Relaxed structures from a DFT study of an adatom of Cu on free-standing monolayer 2H-WS2

They can include metastable forms and reference structures, such as a clean host or a free molecule. Learned potentials proposed many of the starting structures, and made any amorphous part.

A slab (CuS72W36, charge +2, net moment 1 μB), relaxed in r2SCAN+rVV10:
109
Lattice="19.0199 0 0 -9.5099 16.4717 0 0 0 19" pbc="T T F"
S 6.335 1.83 7.341
S 9.51 1.834 7.334
S 12.686 1.83 7.341
S 4.755 4.573 7.341
S 7.927 4.573 7.333
S 11.093 4.573 7.333
S 14.265 4.573 7.342
S -3.173 7.316 7.335
S 0 7.315 7.339
S 3.174 7.316 7.335
S 6.34 7.318 7.333
S 9.51 7.323 7.333
S 12.681 7.318 7.334
S -4.758 10.069 7.335
S -1.584 10.064 7.333
S 1.585 10.064 7.333
S 4.759 10.069 7.335
S 7.931 10.067 7.342
S 11.09 10.067 7.342
S -3.179 12.814 7.339
S 0 12.816 7.333
S 3.179 12.814 7.339
S -1.585 15.557 7.336
S 1.586 15.558 7.336
S 0 1.824 7.391
S 3.17 1.828 7.359
S 15.85 1.828 7.359
S -1.584 4.565 7.351
S 1.584 4.565 7.351
S -6.347 12.813 7.353
S 6.347 12.814 7.353
S 9.51 12.815 7.358
S -7.933 15.559 7.39
S -4.761 15.563 7.352
S 4.762 15.564 7.352
S 7.933 15.559 7.391
W 0 0.002 8.943
W 3.182 0.009 8.931
W 6.349 0 8.904
W 9.51 0.008 8.896
W 12.672 0 8.904
W 15.839 0.009 8.932
W 7.922 2.744 8.898
W 11.099 2.744 8.898
W 1.605 2.751 8.931
W 4.76 2.752 8.913
W 14.26 2.752 8.913
W 17.415 2.751 8.931
W -3.17 5.491 8.904
W 0 5.493 8.91
W 3.17 5.49 8.904
W 6.348 5.488 8.898
W 9.51 5.497 8.895
W 12.672 5.488 8.898
W -4.757 8.241 8.896
W -1.592 8.231 8.896
W 1.593 8.232 8.896
W 4.757 8.241 8.895
W 7.921 8.229 8.898
W 11.1 8.23 8.898
W -3.165 10.977 8.896
W 0 10.988 8.893
W 3.166 10.977 8.896
W 6.344 10.972 8.905
W 9.51 10.98 8.914
W 12.676 10.972 8.905
W -4.756 13.731 8.911
W -1.59 13.723 8.896
W 1.591 13.724 8.896
W 4.756 13.731 8.911
W 7.926 13.706 8.932
W 11.095 13.706 8.932
S 3.19 1.84 10.49
S 6.35 1.831 10.468
S 9.51 1.834 10.459
S 12.671 1.831 10.468
S 15.83 1.84 10.491
S 0.001 1.906 10.517
S -1.593 4.596 10.477
S 1.593 4.595 10.477
S 4.763 4.586 10.466
S 7.93 4.575 10.459
S 11.09 4.576 10.459
S 14.257 4.586 10.467
S -3.175 7.325 10.46
S 0 7.329 10.46
S 3.175 7.325 10.46
S 6.339 7.319 10.458
S 9.51 7.319 10.459
S 12.681 7.319 10.459
S -4.751 10.063 10.46
S -1.582 10.065 10.455
S 1.582 10.065 10.455
S 4.751 10.062 10.46
S 7.924 10.053 10.467
S 11.097 10.053 10.467
S -6.325 12.79 10.477
S -3.166 12.806 10.462
S 0 12.813 10.456
S 3.167 12.806 10.462
S 6.325 12.79 10.477
S 9.51 12.791 10.493
S -7.861 15.518 10.519
S 7.862 15.518 10.519
S -4.731 15.557 10.477
S -1.576 15.554 10.46
S 1.577 15.555 10.46
S 4.732 15.557 10.477
Cu 0 0.001 11.667

A slab (CuS72W36, charge +1), relaxed in r2SCAN+rVV10:
109
Lattice="19.0199 0 0 -9.5099 16.4717 0 0 0 19" pbc="T T F"
S 9.511 1.832 7.348
S 7.926 4.575 7.348
S 11.095 4.575 7.348
S -3.17 7.319 7.349
S 3.172 7.319 7.349
S 6.342 7.32 7.348
S 9.511 7.32 7.348
S 12.679 7.319 7.348
S -4.756 10.065 7.348
S -1.585 10.065 7.346
S 1.587 10.065 7.346
S 4.757 10.066 7.349
S 0.001 12.812 7.346
S -1.585 15.558 7.348
S 1.586 15.558 7.349
S 0 1.825 7.399
S 3.171 1.83 7.37
S 6.339 1.832 7.354
S 12.682 1.832 7.355
S 15.85 1.83 7.371
S -1.586 4.569 7.365
S 1.587 4.569 7.364
S 4.757 4.573 7.355
S 14.264 4.572 7.355
S 0.001 7.315 7.352
S 7.928 10.066 7.355
S 11.093 10.066 7.354
S -6.345 12.812 7.364
S -3.174 12.813 7.351
S 3.175 12.814 7.352
S 6.346 12.812 7.364
S 9.51 12.81 7.37
S -7.929 15.559 7.399
S -4.758 15.561 7.363
S 4.759 15.561 7.365
S 7.93 15.559 7.399
W 0 0 8.95
W 3.186 0.011 8.942
W 6.347 0.002 8.918
W 9.51 0.001 8.911
W 12.674 0.002 8.919
W 15.835 0.011 8.943
W 4.761 2.748 8.926
W 7.928 2.747 8.913
W 11.093 2.747 8.914
W 14.259 2.748 8.927
W 1.603 2.753 8.943
W 17.418 2.753 8.943
W 0.001 5.491 8.924
W 3.175 5.495 8.918
W 6.343 5.491 8.913
W 9.511 5.49 8.911
W 12.678 5.491 8.913
W 15.846 5.494 8.919
W -4.756 8.235 8.911
W -1.585 8.236 8.911
W 1.586 8.236 8.911
W 4.757 8.235 8.911
W 7.926 8.233 8.913
W 11.095 8.233 8.913
W -6.338 10.975 8.918
W -3.169 10.98 8.911
W 0.001 10.981 8.908
W 3.171 10.98 8.911
W 6.339 10.974 8.918
W 9.511 10.974 8.926
W -4.753 13.726 8.923
W -1.584 13.726 8.911
W 1.585 13.726 8.911
W 4.755 13.725 8.924
W 7.927 13.707 8.942
W 11.094 13.707 8.942
S 3.189 1.84 10.502
S 6.352 1.832 10.482
S 9.51 1.83 10.476
S 12.669 1.832 10.483
S 15.832 1.84 10.503
S 0.001 1.907 10.527
S -1.595 4.597 10.49
S 1.596 4.597 10.49
S 4.763 4.584 10.482
S 7.928 4.577 10.476
S 11.093 4.577 10.476
S 14.258 4.584 10.483
S -3.171 7.327 10.477
S 0.001 7.328 10.478
S 3.173 7.327 10.477
S 6.341 7.32 10.476
S 9.511 7.317 10.476
S 12.68 7.32 10.476
S -4.75 10.061 10.476
S -1.583 10.066 10.473
S 1.584 10.066 10.473
S 4.751 10.061 10.477
S 7.922 10.055 10.482
S 11.1 10.055 10.482
S -6.325 12.791 10.489
S -3.163 12.807 10.477
S 0 12.809 10.473
S 3.164 12.807 10.478
S 6.327 12.791 10.49
S 9.511 12.79 10.502
S -7.857 15.517 10.526
S 7.858 15.517 10.527
S -4.73 15.554 10.489
S -1.578 15.555 10.476
S 1.578 15.555 10.477
S 4.731 15.554 10.49
Cu -9.509 16.47 11.654

A slab (CuS72W36, charge +1), relaxed in r2SCAN+rVV10:
109
Lattice="19.0199 0 0 -9.5099 16.4717 0 0 0 19" pbc="T T F"
S 0.001 1.825 7.293
S 3.176 1.829 7.289
S 6.342 1.83 7.282
S 9.511 1.83 7.278
S 12.68 1.831 7.281
S 15.846 1.83 7.288
S -1.585 4.572 7.284
S 1.586 4.572 7.284
S 4.757 4.575 7.28
S 7.926 4.574 7.278
S 11.095 4.574 7.277
S 14.264 4.576 7.279
S -3.171 7.321 7.279
S 0 7.32 7.28
S 3.171 7.32 7.28
S 6.34 7.318 7.28
S 9.51 7.318 7.281
S 12.679 7.32 7.28
S -4.759 10.067 7.284
S -1.586 10.067 7.28
S 1.586 10.067 7.28
S 4.758 10.067 7.284
S 7.928 10.06 7.287
S 11.092 10.061 7.288
S -6.344 12.813 7.294
S -3.173 12.814 7.284
S 0 12.812 7.28
S 3.173 12.814 7.284
S 6.344 12.813 7.292
S 9.511 12.803 7.312
S -7.918 15.56 7.312
S -4.753 15.561 7.289
S -1.584 15.557 7.281
S 1.585 15.557 7.28
S 4.754 15.561 7.288
S 7.92 15.56 7.312
W 6.347 0.002 8.848
W 9.511 0.001 8.843
W 12.674 0.002 8.847
W 4.761 2.749 8.848
W 7.928 2.745 8.843
W 11.094 2.746 8.842
W 14.26 2.75 8.847
W -3.172 5.491 8.844
W 0 5.491 8.845
W 3.172 5.49 8.844
W 6.342 5.489 8.842
W 9.51 5.487 8.842
W 12.678 5.489 8.842
W -4.756 8.234 8.844
W -1.586 8.236 8.842
W 1.585 8.236 8.842
W 4.756 8.233 8.844
W 7.924 8.227 8.847
W 11.096 8.228 8.847
W -3.17 10.981 8.845
W 0 10.982 8.842
W 3.17 10.981 8.845
W -1.584 13.728 8.845
W 1.584 13.728 8.844
W 0.001 0.01 8.863
W 3.192 0.013 8.862
W 15.829 0.013 8.86
W -1.587 2.746 8.852
W 1.588 2.746 8.853
W 6.341 10.978 8.852
W 9.51 10.955 8.86
W 12.679 10.978 8.853
W -7.916 13.721 8.863
W -4.754 13.728 8.853
W 4.754 13.728 8.852
W 7.916 13.72 8.863
S 0.001 1.842 10.421
S 3.182 1.847 10.417
S 6.348 1.834 10.41
S 9.511 1.831 10.406
S 12.674 1.834 10.409
S 15.839 1.847 10.416
S -1.587 4.581 10.409
S 1.587 4.581 10.41
S 4.759 4.58 10.408
S 7.927 4.574 10.406
S 11.094 4.574 10.406
S 14.262 4.58 10.407
S -3.17 7.321 10.406
S 0 7.322 10.406
S 3.17 7.321 10.406
S 6.338 7.314 10.408
S 9.51 7.312 10.409
S 12.682 7.315 10.407
S 7.916 10.046 10.416
S 11.103 10.047 10.416
S -4.752 10.062 10.41
S -1.584 10.065 10.406
S 1.584 10.066 10.406
S 4.751 10.062 10.409
S -6.33 12.804 10.421
S -3.165 12.81 10.41
S 0.001 12.811 10.407
S 3.165 12.81 10.409
S 6.33 12.804 10.42
S 9.51 12.787 10.436
S -7.904 15.567 10.437
S -4.735 15.558 10.417
S -1.578 15.557 10.408
S 1.581 15.557 10.408
S 4.736 15.558 10.416
S 7.904 15.567 10.436
Cu 9.51 14.645 11.723

A slab (CuS72W36, net moment 1 μB), relaxed in r2SCAN+rVV10:
109
Lattice="19.0199 0 0 -9.5099 16.4717 0 0 0 19" pbc="T T F"
S 0 1.818 7.319
S 3.168 1.828 7.303
S 6.338 1.831 7.289
S 9.511 1.83 7.284
S 12.683 1.831 7.289
S 15.853 1.828 7.303
S -1.586 4.566 7.298
S 1.586 4.565 7.298
S 4.755 4.572 7.289
S 7.925 4.574 7.284
S 11.095 4.575 7.284
S 14.265 4.572 7.289
S -3.17 7.318 7.286
S 0 7.315 7.288
S 3.17 7.318 7.286
S 6.34 7.32 7.284
S 9.51 7.32 7.284
S 12.679 7.32 7.284
S -4.757 10.067 7.286
S -1.586 10.065 7.284
S 1.586 10.065 7.284
S 4.757 10.066 7.286
S 7.927 10.066 7.289
S 11.092 10.066 7.289
S -6.349 12.815 7.298
S -3.175 12.814 7.288
S 0 12.812 7.284
S 3.175 12.814 7.288
S 6.349 12.815 7.298
S 9.51 12.813 7.303
S -7.935 15.561 7.319
S -4.763 15.561 7.298
S -1.587 15.557 7.286
S 1.588 15.557 7.285
S 4.764 15.562 7.298
S 7.936 15.562 7.319
W 9.511 0 8.847
W 7.927 2.745 8.848
W 11.094 2.746 8.848
W 6.341 5.49 8.848
W 9.51 5.489 8.846
W 12.678 5.491 8.848
W -4.756 8.235 8.847
W -1.585 8.235 8.848
W 1.585 8.235 8.848
W 4.755 8.235 8.847
W 7.925 8.233 8.848
W 11.094 8.233 8.848
W -3.171 10.981 8.848
W 0 10.981 8.846
W 3.17 10.981 8.848
W -1.585 13.726 8.848
W 1.586 13.726 8.848
W 0 -0.001 8.887
W 3.171 0.006 8.87
W 6.343 0.002 8.853
W 12.678 0.002 8.853
W 15.849 0.006 8.87
W 1.592 2.742 8.87
W 4.76 2.747 8.856
W 14.261 2.748 8.856
W 17.429 2.743 8.871
W 0 5.488 8.857
W 3.174 5.491 8.853
W 15.846 5.492 8.853
W 6.341 10.976 8.853
W 9.51 10.974 8.857
W 12.679 10.976 8.853
W -4.757 13.727 8.857
W 4.757 13.727 8.857
W 7.93 13.721 8.871
W 11.09 13.721 8.871
S 3.184 1.837 10.435
S 6.347 1.833 10.416
S 9.51 1.83 10.41
S 12.674 1.833 10.416
S 15.837 1.838 10.435
S -1.591 4.587 10.422
S 1.591 4.586 10.422
S 4.761 4.579 10.416
S 7.927 4.576 10.41
S 11.093 4.576 10.41
S 14.259 4.58 10.416
S -3.171 7.324 10.412
S 0 7.324 10.413
S 3.171 7.323 10.412
S 6.34 7.319 10.411
S 9.51 7.317 10.41
S 12.679 7.32 10.411
S -4.753 10.063 10.412
S -1.584 10.066 10.409
S 1.584 10.066 10.409
S 4.752 10.063 10.412
S 7.924 10.057 10.416
S 11.095 10.057 10.416
S -6.333 12.8 10.422
S -3.167 12.81 10.413
S 0 12.81 10.409
S 3.168 12.809 10.413
S 6.333 12.8 10.422
S 9.51 12.795 10.436
S -4.742 15.555 10.422
S -1.581 15.555 10.411
S 1.582 15.556 10.412
S 4.743 15.555 10.422
S 0.001 1.877 10.475
S -7.884 15.532 10.475
S 7.884 15.532 10.475
Cu 0 -0.001 11.716

A slab (CuS72W36, net moment 1 μB), relaxed in r2SCAN+rVV10:
109
Lattice="19.0199 0 0 -9.5099 16.4717 0 0 0 19" pbc="T T F"
S 0.001 1.82 7.216
S 3.173 1.829 7.204
S 6.342 1.83 7.202
S 9.511 1.829 7.2
S 12.68 1.831 7.201
S 15.849 1.831 7.202
S -1.583 4.571 7.206
S 1.584 4.57 7.206
S 4.755 4.575 7.201
S 7.926 4.574 7.2
S 11.095 4.575 7.2
S 14.266 4.577 7.201
S -3.17 7.321 7.203
S 0 7.32 7.204
S 3.17 7.32 7.203
S 6.339 7.319 7.2
S 9.51 7.318 7.201
S 12.681 7.32 7.201
S -4.759 10.069 7.208
S -1.586 10.067 7.205
S 1.586 10.067 7.204
S 4.758 10.069 7.206
S 7.926 10.063 7.201
S 11.094 10.063 7.203
S -6.348 12.816 7.218
S -3.175 12.813 7.208
S 0 12.811 7.204
S 3.175 12.813 7.206
S 6.349 12.816 7.215
S 9.511 12.817 7.223
S -7.93 15.553 7.223
S -4.754 15.558 7.204
S -1.584 15.555 7.203
S 1.585 15.556 7.201
S 4.755 15.558 7.202
S 7.932 15.553 7.222
W 3.179 0.004 8.763
W 6.344 0.001 8.766
W 9.511 0 8.765
W 12.677 0.001 8.764
W 15.843 0.005 8.761
W 1.589 2.741 8.772
W 4.759 2.747 8.765
W 7.927 2.745 8.764
W 11.095 2.745 8.763
W 14.263 2.748 8.764
W 17.433 2.742 8.772
W -3.17 5.49 8.766
W 0.001 5.49 8.768
W 3.171 5.49 8.765
W 6.341 5.489 8.763
W 9.51 5.488 8.763
W 12.68 5.49 8.764
W -4.755 8.235 8.766
W -1.585 8.236 8.767
W 1.585 8.236 8.766
W 4.756 8.235 8.765
W 7.924 8.231 8.763
W 11.096 8.231 8.764
W -3.171 10.981 8.769
W 0 10.981 8.767
W 3.171 10.981 8.768
W 6.346 10.98 8.77
W 9.51 10.97 8.761
W 12.674 10.98 8.773
W -7.927 13.727 8.793
W -4.757 13.731 8.774
W -1.585 13.727 8.767
W 1.586 13.727 8.766
W 4.758 13.731 8.771
W 7.927 13.727 8.791
W -9.509 16.47 8.792
S 0.001 1.839 10.344
S 3.179 1.833 10.333
S 6.344 1.832 10.327
S 9.511 1.831 10.327
S 12.678 1.832 10.326
S 15.842 1.834 10.331
S -1.586 4.576 10.33
S 1.587 4.576 10.33
S 4.757 4.577 10.328
S 7.926 4.574 10.327
S 11.094 4.574 10.326
S 14.264 4.576 10.328
S -3.17 7.32 10.329
S 0 7.321 10.33
S 3.171 7.32 10.328
S 6.34 7.318 10.327
S 9.51 7.316 10.326
S 12.68 7.318 10.328
S -4.756 10.064 10.331
S -1.584 10.066 10.331
S 1.585 10.066 10.33
S 4.756 10.064 10.329
S 7.926 10.055 10.331
S 11.092 10.056 10.332
S -6.333 12.806 10.344
S -3.169 12.812 10.332
S 0.001 12.812 10.329
S 3.17 12.812 10.33
S 6.333 12.806 10.342
S -4.747 15.562 10.334
S -1.582 15.557 10.329
S 1.585 15.557 10.328
S 4.749 15.562 10.331
S 9.509 12.807 10.374
S -7.922 15.558 10.376
S 7.922 15.558 10.374
Cu 9.509 14.642 11.8

A slab (CuS72W36, charge +1), relaxed in HSE06:
109
Lattice="18.9535 0 0 -9.4768 16.4142 0 0 0 19" pbc="T T F"
S 0 1.817 7.344
S 3.159 1.824 7.314
S 6.316 1.825 7.298
S 9.477 1.825 7.291
S 12.638 1.825 7.298
S 15.795 1.824 7.314
S -1.581 4.553 7.308
S 1.581 4.553 7.308
S 4.739 4.557 7.298
S 7.898 4.559 7.29
S 11.056 4.559 7.29
S 14.215 4.557 7.298
S -3.159 7.293 7.292
S 0 7.289 7.296
S 3.16 7.293 7.292
S 6.319 7.294 7.291
S 9.477 7.295 7.291
S 12.635 7.294 7.291
S -4.74 10.031 7.292
S -1.58 10.03 7.29
S 1.581 10.03 7.29
S 4.74 10.031 7.292
S 7.9 10.031 7.298
S 11.054 10.031 7.298
S -6.324 12.768 7.308
S -3.163 12.769 7.295
S 0 12.767 7.29
S 3.164 12.769 7.295
S 6.324 12.768 7.308
S 9.477 12.766 7.314
S -7.903 15.505 7.344
S -4.742 15.506 7.308
S -1.58 15.503 7.292
S 1.581 15.503 7.292
S 4.743 15.506 7.308
S 7.903 15.505 7.344
W 9.477 0.001 8.85
W 9.477 5.471 8.849
W -4.739 8.206 8.85
W 4.74 8.206 8.85
W 0 10.942 8.848
W 0 -0.001 8.896
W 3.174 0.01 8.881
W 6.324 0.001 8.857
W 12.63 0.001 8.857
W 15.78 0.01 8.881
W 1.596 2.743 8.882
W 4.744 2.739 8.865
W 7.9 2.737 8.851
W 11.054 2.737 8.851
W 14.209 2.739 8.865
W 17.358 2.743 8.882
W -3.163 5.475 8.857
W 0 5.472 8.863
W 3.163 5.475 8.857
W 6.321 5.472 8.852
W 12.633 5.472 8.852
W -1.58 8.207 8.85
W 1.58 8.207 8.85
W 7.898 8.204 8.852
W 11.056 8.204 8.852
W -6.316 10.937 8.857
W -3.159 10.941 8.85
W 3.159 10.941 8.85
W 6.317 10.937 8.857
W 9.477 10.936 8.865
W -4.737 13.678 8.863
W -1.578 13.678 8.85
W 1.579 13.678 8.85
W 4.738 13.678 8.863
W 7.899 13.66 8.882
W 11.055 13.66 8.882
S 3.178 1.835 10.436
S 6.33 1.826 10.416
S 9.477 1.824 10.409
S 12.624 1.826 10.416
S 15.775 1.834 10.436
S -1.589 4.58 10.425
S 1.589 4.58 10.425
S 4.746 4.568 10.416
S 7.9 4.561 10.41
S 11.054 4.561 10.41
S 14.208 4.568 10.416
S -3.161 7.301 10.411
S 0 7.302 10.412
S 3.161 7.301 10.411
S 6.319 7.294 10.41
S 9.477 7.291 10.41
S 12.635 7.294 10.41
S -4.733 10.025 10.411
S -1.578 10.031 10.408
S 1.578 10.031 10.408
S 4.734 10.025 10.411
S 7.894 10.019 10.416
S 11.06 10.019 10.416
S -6.304 12.747 10.425
S 6.304 12.747 10.425
S 9.477 12.744 10.436
S -3.152 12.762 10.412
S 0 12.765 10.407
S 3.153 12.762 10.412
S -4.715 15.5 10.425
S -1.572 15.5 10.411
S 1.573 15.5 10.411
S 4.715 15.5 10.425
S 0 1.891 10.455
S -7.838 15.468 10.454
S 7.838 15.468 10.455
Cu 0.001 -0.001 11.71

A slab (CuS72W36, net moment 1 μB), relaxed in HSE06:
109
Lattice="18.9535 0 0 -9.4768 16.4142 0 0 0 19" pbc="T T F"
S 0 1.814 7.231
S 3.158 1.823 7.219
S 6.317 1.825 7.208
S 9.477 1.823 7.204
S 12.637 1.825 7.208
S 15.795 1.823 7.219
S -1.58 4.55 7.217
S 1.581 4.55 7.217
S 4.739 4.558 7.209
S 7.897 4.559 7.204
S 11.056 4.559 7.204
S 14.215 4.557 7.209
S -3.159 7.293 7.207
S 0 7.289 7.209
S 3.159 7.293 7.207
S 6.318 7.295 7.205
S 9.477 7.295 7.204
S 12.636 7.295 7.205
S -4.74 10.031 7.207
S -1.58 10.03 7.206
S 1.58 10.03 7.205
S 4.74 10.031 7.207
S 7.899 10.031 7.209
S 11.055 10.031 7.209
S -6.326 12.77 7.217
S -3.164 12.769 7.209
S 0 12.767 7.205
S 3.164 12.769 7.208
S 6.326 12.77 7.217
S 9.477 12.767 7.219
S -7.905 15.506 7.231
S -4.745 15.507 7.217
S -1.581 15.503 7.206
S 1.581 15.503 7.206
S 4.745 15.507 7.216
S 7.905 15.506 7.231
W 0 -0.001 8.794
W 3.16 0.008 8.781
W 6.32 0.002 8.768
W 9.477 0 8.764
W 12.633 0.002 8.768
W 15.794 0.008 8.781
W 1.587 2.732 8.781
W 4.743 2.738 8.77
W 7.899 2.736 8.764
W 11.055 2.736 8.764
W 14.21 2.738 8.77
W 17.367 2.732 8.781
W 0 5.468 8.772
W 3.162 5.472 8.768
W 6.319 5.472 8.764
W 9.477 5.471 8.762
W 12.634 5.472 8.764
W 15.792 5.472 8.768
W -4.739 8.206 8.764
W -1.579 8.206 8.764
W 1.58 8.206 8.764
W 4.739 8.207 8.764
W 7.897 8.205 8.764
W 11.056 8.205 8.764
W -3.159 10.943 8.764
W 0 10.942 8.763
W 3.16 10.943 8.764
W 6.319 10.939 8.768
W 9.477 10.937 8.771
W 12.635 10.939 8.768
W -4.74 13.679 8.772
W -1.58 13.678 8.764
W 1.58 13.678 8.764
W 4.741 13.679 8.772
W 7.904 13.674 8.781
W 11.05 13.674 8.782
S 3.173 1.831 10.343
S 6.324 1.826 10.326
S 9.477 1.824 10.322
S 12.629 1.826 10.326
S 15.781 1.831 10.343
S -1.584 4.567 10.331
S 1.584 4.567 10.331
S 4.744 4.563 10.326
S 7.899 4.56 10.321
S 11.054 4.56 10.321
S 14.21 4.563 10.326
S -3.16 7.297 10.324
S 0 7.297 10.324
S 3.16 7.297 10.323
S 6.318 7.295 10.322
S 9.477 7.293 10.321
S 12.635 7.294 10.323
S -4.736 10.028 10.324
S -1.579 10.031 10.322
S 1.579 10.031 10.321
S 4.737 10.029 10.323
S 7.897 10.024 10.326
S 11.057 10.024 10.326
S -6.313 12.758 10.331
S -3.157 12.765 10.324
S 0 12.766 10.321
S 3.157 12.765 10.324
S 6.313 12.758 10.331
S 9.477 12.75 10.343
S -4.729 15.502 10.331
S -1.577 15.501 10.323
S 1.577 15.501 10.323
S 4.729 15.502 10.331
S 0 1.852 10.372
S -7.872 15.488 10.372
S 7.872 15.488 10.372
Cu 0 -0.001 11.796

A slab (CuS72W36, net moment 1 μB), relaxed in HSE06:
109
Lattice="18.9535 0 0 -9.4768 16.4142 0 0 0 19" pbc="T T F"
S 0 1.817 7.114
S 3.16 1.821 7.106
S 6.318 1.824 7.102
S 9.477 1.824 7.1
S 12.635 1.824 7.102
S 15.793 1.821 7.105
S -1.579 4.555 7.107
S 1.579 4.555 7.107
S 4.738 4.56 7.102
S 7.897 4.56 7.1
S 11.056 4.56 7.1
S 14.216 4.56 7.102
S -3.159 7.295 7.103
S 0 7.294 7.104
S 3.159 7.295 7.103
S 6.317 7.296 7.101
S 9.477 7.295 7.102
S 12.636 7.296 7.101
S -4.742 10.034 7.107
S -1.58 10.031 7.104
S 1.581 10.031 7.104
S 4.742 10.034 7.107
S 7.901 10.031 7.105
S 11.053 10.031 7.105
S -6.323 12.77 7.114
S -3.163 12.768 7.107
S 0 12.766 7.104
S 3.163 12.768 7.107
S 6.324 12.77 7.114
S 9.477 12.773 7.117
S -7.903 15.499 7.117
S -4.74 15.505 7.106
S -1.58 15.502 7.102
S 1.579 15.502 7.102
S 4.74 15.505 7.105
S 7.903 15.499 7.117
W 3.162 0.002 8.661
W 6.321 0.001 8.661
W 9.477 0.001 8.659
W 12.633 0.001 8.661
W 15.791 0.002 8.661
W 1.583 2.732 8.667
W 4.741 2.737 8.661
W 7.898 2.736 8.658
W 11.055 2.736 8.658
W 14.213 2.737 8.661
W 17.371 2.732 8.667
W -3.159 5.471 8.661
W 0 5.471 8.664
W 3.16 5.471 8.662
W 6.318 5.471 8.659
W 9.477 5.47 8.658
W 12.635 5.471 8.659
W -4.739 8.207 8.661
W -1.579 8.207 8.662
W 1.58 8.207 8.662
W 4.739 8.207 8.661
W 7.897 8.204 8.661
W 11.057 8.204 8.661
W -3.159 10.943 8.664
W 0 10.943 8.662
W 3.16 10.943 8.663
W 6.323 10.942 8.667
W 9.477 10.939 8.661
W 12.631 10.942 8.667
W -7.9 13.68 8.682
W -4.74 13.683 8.667
W -1.579 13.679 8.662
W 1.579 13.679 8.662
W 4.74 13.683 8.667
W 7.9 13.68 8.682
W 9.477 16.411 8.682
S 0 1.832 10.231
S 3.166 1.826 10.224
S 6.321 1.826 10.218
S 9.477 1.825 10.217
S 12.632 1.826 10.218
S 15.787 1.826 10.224
S -1.581 4.56 10.221
S 1.581 4.56 10.221
S 4.74 4.561 10.219
S 7.898 4.559 10.217
S 11.055 4.559 10.217
S 14.213 4.561 10.219
S -3.159 7.295 10.219
S 0 7.296 10.22
S 3.159 7.295 10.219
S 6.318 7.293 10.219
S 9.477 7.292 10.217
S 12.636 7.293 10.219
S -4.739 10.029 10.221
S -1.579 10.031 10.22
S 1.579 10.031 10.22
S 4.739 10.029 10.221
S 7.899 10.024 10.224
S 11.055 10.024 10.224
S -6.311 12.763 10.231
S -3.157 12.768 10.221
S 0 12.767 10.219
S 3.158 12.768 10.221
S 6.311 12.763 10.231
S -4.733 15.507 10.224
S -1.578 15.503 10.219
S 1.578 15.503 10.219
S 4.733 15.507 10.224
S 9.477 12.778 10.256
S -7.907 15.497 10.256
S 7.907 15.497 10.256
Cu 9.478 14.588 11.9

A slab (CuS72W36, charge -1), relaxed in r2SCAN+rVV10:
109
Lattice="19.0199 0 0 -9.5099 16.4717 0 0 0 19" pbc="T T F"
S 9.51 1.829 7.15
S 7.925 4.575 7.15
S 11.095 4.575 7.149
S 0 1.811 7.183
S 3.171 1.824 7.158
S 6.34 1.83 7.153
S 12.68 1.83 7.153
S 15.849 1.824 7.158
S -1.581 4.565 7.165
S 1.582 4.565 7.166
S 4.753 4.576 7.153
S 14.268 4.576 7.153
S -3.169 7.321 7.159
S 0 7.319 7.161
S 3.169 7.321 7.159
S 6.338 7.322 7.153
S 9.51 7.32 7.153
S 12.683 7.322 7.153
S -4.762 10.073 7.166
S -1.586 10.066 7.161
S 1.586 10.066 7.161
S 4.763 10.073 7.166
S 7.93 10.068 7.158
S 11.09 10.068 7.158
S -6.356 12.821 7.183
S -3.18 12.813 7.166
S 0 12.81 7.159
S 3.181 12.813 7.165
S 6.357 12.821 7.183
S 9.51 12.835 7.183
S -7.945 15.544 7.182
S 7.946 15.544 7.18
S -4.759 15.559 7.158
S -1.585 15.553 7.153
S 1.586 15.553 7.153
S 4.76 15.56 7.158
W 6.345 0 8.716
W 9.51 0 8.715
W 12.676 0.001 8.716
W 1.593 2.734 8.731
W 4.758 2.748 8.716
W 7.927 2.746 8.713
W 11.094 2.746 8.712
W 14.262 2.748 8.716
W 17.428 2.734 8.731
W -3.17 5.489 8.72
W 0 5.489 8.726
W 3.17 5.489 8.721
W 6.341 5.49 8.715
W 9.51 5.488 8.712
W 12.68 5.49 8.715
W -4.755 8.236 8.721
W -1.584 8.235 8.723
W 1.585 8.235 8.723
W 4.756 8.236 8.721
W 7.924 8.232 8.716
W 11.097 8.231 8.716
W -3.17 10.981 8.726
W 0 10.98 8.723
W 3.171 10.981 8.726
W 6.353 10.98 8.731
W 9.51 10.986 8.711
W 12.668 10.98 8.731
W -4.76 13.737 8.731
W -1.585 13.726 8.721
W 1.586 13.726 8.721
W 4.761 13.738 8.731
W -6.344 16.468 8.71
W 6.346 16.467 8.711
W 7.939 13.735 8.772
W 11.082 13.734 8.772
W 9.51 16.456 8.771
S 0 1.841 10.309
S 3.183 1.825 10.288
S 6.344 1.832 10.275
S 9.51 1.833 10.277
S 12.676 1.832 10.275
S 15.838 1.825 10.288
S -1.588 4.572 10.285
S 1.588 4.572 10.285
S 4.758 4.575 10.282
S 7.928 4.574 10.277
S 11.093 4.574 10.277
S 14.263 4.575 10.281
S -3.171 7.319 10.283
S 0 7.321 10.288
S 3.172 7.319 10.283
S 6.341 7.318 10.282
S 9.51 7.316 10.275
S 12.679 7.318 10.282
S -4.758 10.064 10.286
S -1.584 10.065 10.288
S 1.584 10.065 10.288
S 4.759 10.065 10.285
S 7.935 10.057 10.288
S 11.085 10.057 10.289
S -6.329 12.805 10.31
S -3.17 12.814 10.285
S 0 12.812 10.283
S 3.171 12.815 10.285
S 6.33 12.805 10.309
S -4.752 15.569 10.289
S -1.583 15.558 10.282
S 1.584 15.558 10.282
S 4.753 15.569 10.289
S 9.51 12.828 10.373
S -7.938 15.548 10.371
S 7.94 15.548 10.372
Cu 9.507 14.649 11.851
